Relaxed crystal structures

Ge5AsTe4 (I4/mmm), relaxed in r2SCAN+rVV10:
{"group": "I4/mmm", "cell": {"a": 4.096, "c": 29.523}, "sites": [["Ge", "2a", 0, 0, 0], ["Ge", "4e", 0, 0, 0.2038], ["Ge", "4e", 0, 0, 0.4121], ["As", "2b", 0, 0, 0.5], ["Te", "4e", 0, 0, 0.0991], ["Te", "4e", 0, 0, 0.3009]]}

Ge5Te4I (I4/mmm), relaxed in r2SCAN+rVV10:
{"group": "I4/mmm", "cell": {"a": 4.229, "c": 30.139}, "sites": [["Ge", "2a", 0, 0, 0], ["Ge", "4e", 0, 0, 0.1966], ["Ge", "4e", 0, 0, 0.3906], ["I", "2b", 0, 0, 0.5], ["Te", "4e", 0, 0, 0.1004], ["Te", "4e", 0, 0, 0.2989]]}

Sn5Te4I (I4/m), relaxed in r2SCAN+rVV10:
{"group": "I4/m", "cell": {"a": 10.138, "c": 6.371}, "sites": [["I", "2a", 0, 0, 0], ["Te", "8h", 0.2007, 0.3969, 0], ["Sn", "2b", 0, 0, 0.5], ["Sn", "8h", 0.3196, 0.103, 0]]}

SnSb5Te4 (I4/mmm), relaxed in r2SCAN+rVV10:
{"group": "I4/mmm", "cell": {"a": 4.423, "c": 31.183}, "sites": [["Sn", "2a", 0, 0, 0], ["Sb", "4e", 0, 0, 0.2016], ["Sb", "4e", 0, 0, 0.4038], ["Sb", "2b", 0, 0, 0.5], ["Te", "4e", 0, 0, 0.1], ["Te", "4e", 0, 0, 0.2994]]}

InSn5Te4 (I4/mmm), relaxed in r2SCAN:
{"group": "I4/mmm", "cell": {"a": 4.425, "c": 31.882}, "sites": [["In", "2a", 0, 0, 0], ["Sn", "4e", 0, 0, 0.2012], ["Sn", "4e", 0, 0, 0.4037], ["Sn", "2b", 0, 0, 0.5], ["Te", "4e", 0, 0, 0.1013], ["Te", "4e", 0, 0, 0.2995]]}

Ge5Te4I (R-3m), relaxed in r2SCAN+rVV10:
{"group": "R-3m", "cell": {"a": 4.135, "c": 54.643}, "sites": [["I", "3a", 0, 0, 0], ["Ge", "6c", 0, 0, 0.2944], ["Te", "6c", 0, 0, 0.4016], ["Ge", "6c", 0, 0, 0.1036], ["Te", "6c", 0, 0, 0.1993], ["Ge", "3b", 0, 0, 0.5]]}

AuGe5Te4 (R-3m), relaxed in r2SCAN:
{"group": "R-3m", "cell": {"a": 4.152, "c": 49.602}, "sites": [["Au", "3a", 0, 0, 0], ["Ge", "6c", 0, 0, 0.3096], ["Te", "6c", 0, 0, 0.3966], ["Ge", "6c", 0, 0, 0.0962], ["Te", "6c", 0, 0, 0.2012], ["Ge", "3b", 0, 0, 0.5]]}

Y5SbTe4 (I4/mmm), relaxed in r2SCAN:
{"group": "I4/mmm", "cell": {"a": 4.359, "c": 30.985}, "sites": [["Y", "2a", 0, 0, 0], ["Y", "4e", 0, 0, 0.2038], ["Y", "4e", 0, 0, 0.4031], ["Sb", "2b", 0, 0, 0.5], ["Te", "4e", 0, 0, 0.1018], ["Te", "4e", 0, 0, 0.3024]]}

Pb5InTe4 (I4/mmm), relaxed in r2SCAN+rVV10:
{"group": "I4/mmm", "cell": {"a": 4.545, "c": 32.273}, "sites": [["Pb", "2a", 0, 0, 0], ["Pb", "4e", 0, 0, 0.2005], ["Pb", "4e", 0, 0, 0.4009], ["In", "2b", 0, 0, 0.5], ["Te", "4e", 0, 0, 0.1006], ["Te", "4e", 0, 0, 0.3009]]}

Pb5InTe4 (I4/mmm), relaxed in PBEsol:
{"group": "I4/mmm", "cell": {"a": 4.514, "c": 32.082}, "sites": [["Pb", "2a", 0, 0, 0], ["Pb", "4e", 0, 0, 0.2006], ["Pb", "4e", 0, 0, 0.4008], ["In", "2b", 0, 0, 0.5], ["Te", "4e", 0, 0, 0.1002], ["Te", "4e", 0, 0, 0.3007]]}

In5Te4Br (I4/mmm), relaxed in r2SCAN:
{"group": "I4/mmm", "cell": {"a": 4.38, "c": 32.733}, "sites": [["In", "2a", 0, 0, 0], ["In", "4e", 0, 0, 0.1971], ["In", "4e", 0, 0, 0.3921], ["Br", "2b", 0, 0, 0.5], ["Te", "4e", 0, 0, 0.1014], ["Te", "4e", 0, 0, 0.2981]]}

Ge5SbTe4 (I4/mmm), relaxed in r2SCAN+rVV10:
{"group": "I4/mmm", "cell": {"a": 4.144, "c": 29.729}, "sites": [["Ge", "2a", 0, 0, 0], ["Ge", "4e", 0, 0, 0.2014], ["Ge", "4e", 0, 0, 0.4028], ["Sb", "2b", 0, 0, 0.5], ["Te", "4e", 0, 0, 0.1002], ["Te", "4e", 0, 0, 0.2998]]}
